Relaxed surfaces of IrGe4 (P3121)

Miller indices refer to the conventional cell with roughly a = 6.2 Å, c = 7.8 Å. A slab's termination, or an adsorbate's site, needn't be the most stable one. Unless it was free, the lattice is the bulk crystal's, which may come from another functional.

A (11-20) slab (36 Ge and 9 Ir atoms), relaxed in r2SCAN with the first 18 atoms held:
45
Lattice="7.8049 0 0 0 10.7965 0 0 0 23.4574" pbc="T T F"
Ge 2.602 5.398 10.064
Ge 6.893 3.985 10.277
Ge 6.115 6.811 10.277
Ge 5.203 2.075 10.541
Ge 0 8.721 10.541
Ir 6.504 0 11.32
Ir 1.301 3.686 11.471
Ir 3.902 7.11 11.471
Ge 0.912 1.184 11.659
Ge 4.292 9.612 11.659
Ge 5.203 4.998 12.229
Ge 0 5.799 12.229
Ge 3.513 2.801 12.328
Ge 1.69 7.996 12.328
Ge 2.602 5.398 12.922
Ge 2.602 0 13.181
Ge 6.115 1.413 13.393
Ge 6.893 9.384 13.393
Ge 6.058 1.269 7.145
Ge 6.95 9.528 7.145
Ge 7.631 3.347 7.575
Ge 5.377 7.449 7.575
Ir 6.504 5.398 8.31
Ge 4.342 4.191 8.448
Ge 0.861 6.605 8.448
Ir 3.999 1.737 8.48
Ir 1.204 9.06 8.48
Ge 0.015 0.475 9.118
Ge 5.188 10.321 9.118
Ge 1.759 2.666 9.177
Ge 3.444 8.131 9.177
Ge 2.602 0 9.642
Ge 7.776 3.296 13.696
Ge 5.232 7.501 13.696
Ir 6.504 5.398 14.245
Ir 3.911 1.677 14.5
Ir 1.293 9.12 14.5
Ge 4.717 3.935 15.046
Ge 0.487 6.861 15.046
Ge 1.862 2.75 15.321
Ge 3.342 8.047 15.321
Ge 7.747 0.235 15.465
Ge 2.602 5.398 15.536
Ge 5.261 10.562 15.465
Ge 2.602 0 16.183

A (11-20) slab (36 Ge and 9 Ir atoms), relaxed in r2SCAN with the first 24 atoms held:
45
Lattice="7.8049 0 0 0 10.7965 0 0 0 23.4574" pbc="T T F"
Ge 6.058 1.269 5.895
Ge 6.95 9.528 5.895
Ge 7.631 3.347 6.325
Ge 5.377 7.449 6.325
Ir 6.504 5.398 7.06
Ir 3.999 1.737 7.23
Ge 4.342 4.191 7.198
Ge 0.861 6.605 7.198
Ir 1.204 9.06 7.23
Ge 0.015 0.475 7.868
Ge 1.759 2.666 7.927
Ge 3.444 8.131 7.927
Ge 5.188 10.321 7.868
Ge 2.602 0 8.392
Ge 2.602 5.398 8.814
Ge 6.893 3.985 9.027
Ge 6.115 6.811 9.027
Ge 5.203 2.075 9.291
Ge 0 8.721 9.291
Ir 6.504 0 10.07
Ir 1.301 3.686 10.221
Ir 3.902 7.11 10.221
Ge 0.912 1.184 10.409
Ge 4.292 9.612 10.409
Ge 5.123 4.945 10.9
Ge 0.08 5.851 10.9
Ge 3.525 2.828 11.085
Ge 1.678 7.968 11.085
Ge 2.602 5.398 11.699
Ge 2.602 0 11.977
Ge 6.173 1.337 12.208
Ge 6.835 9.46 12.208
Ge 7.772 3.303 12.412
Ge 5.236 7.493 12.412
Ir 6.504 5.398 12.889
Ir 3.935 1.681 13.254
Ir 1.268 9.115 13.254
Ge 4.737 3.949 13.75
Ge 0.466 6.847 13.75
Ge 1.871 2.752 14.016
Ge 3.332 8.044 14.016
Ge 7.756 0.219 14.285
Ge 2.602 5.398 14.289
Ge 5.252 10.577 14.285
Ge 2.602 0 14.946

A (11-20) slab (36 Ge and 9 Ir atoms), relaxed in r2SCAN with the first 21 atoms held:
45
Lattice="7.8049 0 0 0 10.7965 0 0 0 23.4574" pbc="T T F"
Ge 2.602 0 6.024
Ge 7.747 0.235 6.742
Ge 2.602 5.398 6.671
Ge 5.261 10.562 6.742
Ge 1.862 2.75 6.887
Ge 3.342 8.047 6.887
Ge 4.717 3.935 7.161
Ge 0.487 6.861 7.161
Ir 3.911 1.677 7.708
Ir 1.293 9.12 7.708
Ir 6.504 5.398 7.963
Ge 7.776 3.296 8.511
Ge 5.232 7.501 8.511
Ge 6.115 1.413 8.814
Ge 6.893 9.384 8.814
Ge 2.602 0 9.027
Ge 2.602 5.398 9.285
Ge 3.513 2.801 9.879
Ge 1.69 7.996 9.879
Ge 5.203 4.998 9.979
Ge 0 5.799 9.979
Ge 0.943 1.196 10.597
Ge 4.261 9.6 10.597
Ir 1.303 3.703 10.725
Ir 3.9 7.093 10.725
Ir 6.504 0 10.924
Ge 5.207 2.034 11.611
Ge 7.801 8.762 11.611
Ge 6.862 3.94 11.835
Ge 6.146 6.857 11.835
Ge 2.602 5.398 12.33
Ge 2.602 0 12.565
Ge 1.795 2.695 13.017
Ge 3.408 8.101 13.017
Ge 0.013 0.484 13.108
Ge 5.191 10.312 13.108
Ir 4.015 1.73 13.707
Ir 1.188 9.066 13.707
Ge 4.381 4.164 13.78
Ir 6.504 5.398 13.821
Ge 0.822 6.633 13.78
Ge 7.623 3.348 14.565
Ge 5.386 7.448 14.565
Ge 6.063 1.28 15.064
Ge 6.945 9.516 15.064

A (11-20) slab with O2H added as an adsorbate (36 Ge, 1 H, 9 Ir and 2 O atoms), relaxed in r2SCAN with the first 24 atoms held:
48
Lattice="7.8049 0 0 0 10.7965 0 0 0 23.4574" pbc="T T F"
Ge 6.058 1.269 5.895
Ge 6.95 9.528 5.895
Ge 7.631 3.347 6.325
Ge 5.377 7.449 6.325
Ir 6.504 5.398 7.06
Ir 3.999 1.737 7.23
Ge 4.342 4.191 7.198
Ge 0.861 6.605 7.198
Ir 1.204 9.06 7.23
Ge 0.015 0.475 7.868
Ge 1.759 2.666 7.927
Ge 3.444 8.131 7.927
Ge 5.188 10.321 7.868
Ge 2.602 0 8.392
Ge 2.602 5.398 8.814
Ge 6.893 3.985 9.027
Ge 6.115 6.811 9.027
Ge 5.203 2.075 9.291
Ge 0 8.721 9.291
Ir 6.504 0 10.07
Ir 1.301 3.686 10.221
Ir 3.902 7.11 10.221
Ge 0.912 1.184 10.409
Ge 4.292 9.612 10.409
Ge 5.13 4.972 10.93
Ge 0.072 5.855 10.904
Ge 3.534 2.857 11.078
Ge 1.686 7.975 11.099
Ge 2.578 5.399 11.723
Ge 2.616 0.043 11.948
Ge 6.126 1.358 12.154
Ge 6.861 9.486 12.226
Ge 7.734 3.312 12.372
Ge 5.244 7.51 12.427
Ir 6.52 5.433 12.921
Ir 3.923 1.707 13.253
Ir 1.335 9.168 13.261
Ge 4.709 3.997 13.751
Ge 0.577 6.857 13.76
Ge 1.751 2.596 13.98
Ge 3.58 8.475 14.03
Ge 0.075 0.301 14.28
Ge 2.432 5.095 14.342
Ge 5.35 10.703 14.298
Ge 2.689 0.092 15.024
O 3.764 7.415 15.53
O 2.707 7.716 16.489
H 3.244 8.011 17.237

A (11-20) slab with O2H added as an adsorbate (36 Ge, 1 H, 9 Ir and 2 O atoms), relaxed in r2SCAN with the first 21 atoms held:
48
Lattice="7.8049 0 0 0 10.7965 0 0 0 23.4574" pbc="T T F"
Ge 2.602 0 6.024
Ge 7.747 0.235 6.742
Ge 2.602 5.398 6.671
Ge 5.261 10.562 6.742
Ge 1.862 2.75 6.887
Ge 3.342 8.047 6.887
Ge 4.717 3.935 7.161
Ge 0.487 6.861 7.161
Ir 3.911 1.677 7.708
Ir 1.293 9.12 7.708
Ir 6.504 5.398 7.963
Ge 7.776 3.296 8.511
Ge 5.232 7.501 8.511
Ge 6.115 1.413 8.814
Ge 6.893 9.384 8.814
Ge 2.602 0 9.027
Ge 2.602 5.398 9.285
Ge 3.513 2.801 9.879
Ge 1.69 7.996 9.879
Ge 5.203 4.998 9.979
Ge 0 5.799 9.979
Ge 0.943 1.192 10.607
Ge 4.256 9.59 10.612
Ir 1.303 3.702 10.72
Ir 3.904 7.094 10.738
Ir 6.5 0.002 10.914
Ge 5.199 2.022 11.613
Ge 7.771 8.759 11.597
Ge 6.858 3.906 11.813
Ge 6.167 6.809 11.816
Ge 2.605 5.392 12.334
Ge 2.581 10.773 12.58
Ge 1.78 2.687 13.018
Ge 7.787 0.491 13.114
Ge 3.359 8.037 13.058
Ge 5.166 10.326 13.093
Ir 4 1.724 13.709
Ir 1.117 9.059 13.712
Ge 4.351 4.18 13.84
Ir 6.515 5.355 13.796
Ge 0.785 6.632 13.785
Ge 7.588 3.308 14.55
Ge 5.166 7.153 14.747
Ge 6.731 9.345 14.932
Ge 6.037 1.233 15.08
O 3.62 5.161 15.887
O 4.039 6.542 16.14
H 4.181 4.681 16.516

A (11-20) slab (36 Ge and 9 Ir atoms), relaxed in r2SCAN with the first 24 atoms held:
45
Lattice="7.8049 0 0 0 10.7965 0 0 0 23.4574" pbc="T T F"
Ge 6.058 1.269 5.895
Ge 6.95 9.528 5.895
Ge 7.631 3.347 6.325
Ge 5.377 7.449 6.325
Ir 6.504 5.398 7.06
Ir 3.999 1.737 7.23
Ge 4.342 4.191 7.198
Ge 0.861 6.605 7.198
Ir 1.204 9.06 7.23
Ge 0.015 0.475 7.868
Ge 1.759 2.666 7.927
Ge 3.444 8.131 7.927
Ge 5.188 10.321 7.868
Ge 2.602 0 8.392
Ge 2.602 5.398 8.814
Ge 6.893 3.985 9.027
Ge 6.115 6.811 9.027
Ge 5.203 2.075 9.291
Ge 0 8.721 9.291
Ir 6.504 0 10.07
Ir 1.301 3.686 10.221
Ir 3.902 7.11 10.221
Ge 0.912 1.184 10.409
Ge 4.292 9.612 10.409
Ge 5.117 4.948 10.915
Ge 0.073 5.83 10.869
Ge 3.533 2.841 11.074
Ge 1.684 7.951 11.092
Ge 2.599 5.375 11.723
Ge 2.613 0.028 11.978
Ge 6.903 9.403 12.109
Ge 6.177 1.275 12.279
Ge 7.777 3.267 12.416
Ge 5.248 7.463 12.419
Ir 6.537 5.405 12.879
Ir 3.929 1.721 13.255
Ir 1.304 9.115 13.266
Ge 4.758 3.972 13.732
Ge 0.604 6.793 13.729
Ge 3.623 8.664 13.832
Ge 1.805 2.799 14.003
Ge 2.554 5.202 14.335
Ge 7.519 10.731 14.294
Ge 4.987 10.709 14.537
Ge 2.234 0.467 15.064
